Cs2RbTaS2Se2 (Ccc2)

Cs2RbTaS2Se2 was derived from Rb3TaS2Se2 (Fmm2; itself a constructed crystal) by replacing 66.7% of the Rb by Cs in an ordered pattern, then rearranging the Rb and Cs atoms into a pattern of space group Ccc2.

Method
The geometry is from HSE06 (VASP, 450 eV cutoff) under symmetry constraints. Values from r2SCAN (VASP) and the machine-learned potential PET-OMat-S follow a separate relaxation.

Computing times, on virtual CPUs of a shared Intel Xeon server
Method | k-points | One run
HSE06 (VASP) | 2×2×2 | 7.4 min on 16 CPUs
r2SCAN (VASP) | 3×3×3 | 2.8 min on 6 CPUs
v2-sregTM (VASP) | 3×3×3 | 4.4 min on 2 CPUs
PET-OMat-S | n/a | under 1 s on 1 CPU
One run is the wall time to compute the 16-atom cell from scratch, at fixed geometry with those k-points, plus any analysis of its bands, orbitals and charges, which differs between methods. Semilocal runs correct the energies, forces and stresses of HSE06 (VASP) for a coarse k-mesh, and a single run's time leaves them out.

The formation energy's elemental references include the S8 molecule. The HSE06 k-mesh is coarse, which can put its gap about 0.05 eV off.

Structure
The crystal is orthorhombic (Ccc2). Its primitive cell in fractional coordinates:
a, b, c = 8.89, 8.419, 8.419 Å; α, β, γ = 101.98°, 90°, 90°
S 0.3444 0.1686 0.1724
S 0.8444 0.6724 0.6686
S 0.3444 0.8314 0.8276
S 0.8444 0.3276 0.3314
Se 0.641 0.1535 0.84
Se 0.141 0.66 0.3465
Se 0.641 0.8465 0.16
Se 0.141 0.34 0.6535
Cs 0.0034 0 0
Cs 0.5034 0.5 0.5
Cs 0.8856 0.5 0
Cs 0.3856 0.5 0
Rb 0.3798 0 0.5
Rb 0.8798 0 0.5
Ta 0.4949 0 0
Ta 0.9949 0.5 0.5

Properties
Band gap (eV): HSE06 gives 3.41, r2SCAN gives 2.86
Formation energy (eV/atom): HSE06 gives −1.330, r2SCAN gives −1.434, PET-OMat-S gives −1.230
Volume per atom (Å³): HSE06 gives 38.52, r2SCAN gives 37.99, PET-OMat-S gives 39.37
Harmonic-mean electron mass (m_e): r2SCAN gives 1.041
Harmonic-mean hole mass (m_e): r2SCAN gives 1.91

In HSE06 the gap is direct in this ordered cell; the valence edge is mainly Se p and S p; the conduction edge is mainly Ta d. mBJ in the program VASP has no result, as it failed a test of convergence.

Stability
At 0 K, PET-OMat-S finds a vibration that is very soft or unstable.